Relaxed surfaces of KNaCu2O4 (Pmmn)

Miller indices refer to the conventional cell with roughly a = 4.0 Å, b = 5.4 Å, c = 11.0 Å. A slab's termination, or an adsorbate's site, needn't be the most stable one. Unless it was free, the lattice is the bulk crystal's, which may come from another functional.

A (101) slab (12 Cu, 6 K, 6 Na and 24 O atoms), relaxed in r2SCAN+U:
48
Lattice="5.3748 0 0 0 11.981 0 0 0 25.1494" pbc="T T F"
K 1.344 10.124 7.501
Na 1.344 4.053 8.415
O 2.702 0.11 8.524
O 5.361 0.11 8.524
O 2.703 5.785 8.761
O 5.359 5.785 8.761
Cu 1.344 6.992 8.805
Cu 4.031 7.021 8.802
Cu 4.031 1.279 8.94
O 0.017 8.238 8.887
O 2.671 8.238 8.887
Cu 1.344 1.226 8.962
O 0.023 2.411 9.391
O 2.664 2.411 9.391
K 4.031 10.269 9.921
Na 4.031 4.215 10.068
K 1.344 8.649 11.364
Na 1.344 2.657 11.564
O 2.718 4.464 12.174
O 5.344 4.464 12.174
O 2.711 10.726 12.285
O 5.351 10.726 12.285
Cu 1.344 5.622 12.506
Cu 4.031 5.675 12.535
Cu 1.344 11.879 12.615
Cu 4.031 11.932 12.643
O 0.024 6.828 12.865
O 2.664 6.828 12.865
O 0.031 1.109 12.976
O 2.657 1.109 12.976
Na 4.031 2.916 13.586
K 4.031 8.905 13.786
Na 1.344 1.358 15.081
K 1.344 7.285 15.229
O 2.711 3.162 15.758
O 5.352 3.162 15.758
Cu 1.344 4.295 16.209
Cu 4.031 4.347 16.188
O 2.704 9.317 16.262
O 5.358 9.317 16.262
Cu 1.344 10.533 16.347
Cu 4.031 10.562 16.344
O 0.015 11.77 16.389
O 2.672 11.77 16.389
O 0.014 5.463 16.626
O 2.673 5.463 16.626
Na 4.031 1.52 16.734
K 4.031 7.43 17.649

A (001) slab (4 Cu, 2 K, 2 Na and 8 O atoms), relaxed in r2SCAN+U:
16
Lattice="3.9185 0 0 0 5.3748 0 0 0 25.8669" pbc="T T F"
K 2.939 4.031 7.946
O 0.98 2.715 9.052
O 0.98 5.347 9.052
Cu 0.98 1.344 10.241
Cu 0.98 4.031 10.318
O 0.98 0.039 11.511
O 0.98 2.649 11.511
Na 2.939 1.344 12.48
Na 0.98 4.031 13.387
O 2.939 2.726 14.356
O 2.939 5.336 14.356
Cu 2.939 1.344 15.549
Cu 2.939 4.031 15.626
O 2.939 0.028 16.815
O 2.939 2.66 16.815
K 0.98 1.344 17.921

A (111) slab (16 Cu, 8 K, 8 Na and 32 O atoms), relaxed in r2SCAN+U:
64
Lattice="6.6515 0 0 2.3084 11.7565 0 0 0 27.216" pbc="T T F"
O 7.077 8.057 7.819
O 5.736 2.515 8.288
Cu 1.489 6.873 8.399
K 4.879 9.186 8.518
Cu 0.317 1.384 8.567
O 3.703 11.669 8.678
O 2.373 5.352 8.907
K 8.168 10.167 8.898
Na 3.706 3.323 9.063
O 2.712 7.782 9.339
Na 6.948 4.162 9.419
O 1.511 2.209 9.621
Cu 3.65 6.299 9.834
Cu 2.535 0.729 9.856
O 5.997 11.124 10.165
O 4.727 4.92 10.336
O 4.797 7.324 10.802
O 3.564 1.693 11.005
Cu 4.753 0.347 11.297
Cu 5.825 5.932 11.371
O 8.175 10.708 11.636
O 6.841 4.487 11.827
Na 1.376 2.462 12.044
K 2.53 8.309 11.953
K 5.895 9.286 12.116
Na 4.683 3.321 12.267
O 5.846 1.284 12.424
O 6.952 6.864 12.447
Cu 2.57 11.622 12.815
Cu 1.362 5.439 12.856
O 2.499 4.07 13.281
O 3.655 10.249 13.302
O 1.297 0.865 13.935
O 2.449 6.442 13.914
Cu 3.534 5.068 14.401
Cu 4.743 11.252 14.36
O 4.601 3.65 14.792
O 5.804 9.827 14.769
Na 5.765 1.613 14.949
K 6.86 7.405 15.1
Na 2.42 2.473 15.172
K 3.574 8.382 15.263
O 3.606 0.448 15.389
O 4.581 5.983 15.58
Cu 6.93 10.759 15.845
Cu 5.694 4.587 15.919
O 6.884 3.242 16.211
O 7.958 9.366 16.414
O 5.72 0.014 16.88
O 6.759 5.567 17.051
Cu 1.261 4.205 17.36
Cu 2.454 10.392 17.382
O 2.285 2.725 17.595
Na 3.5 0.772 17.797
O 3.393 8.909 17.877
Na 6.742 1.611 18.153
K 4.588 6.524 18.318
O 3.731 11.339 18.309
O 2.401 5.022 18.538
Cu 3.479 3.55 18.648
K 7.877 7.505 18.698
Cu 4.615 9.818 18.817
O 4.712 2.419 18.928
O 5.678 8.634 19.397
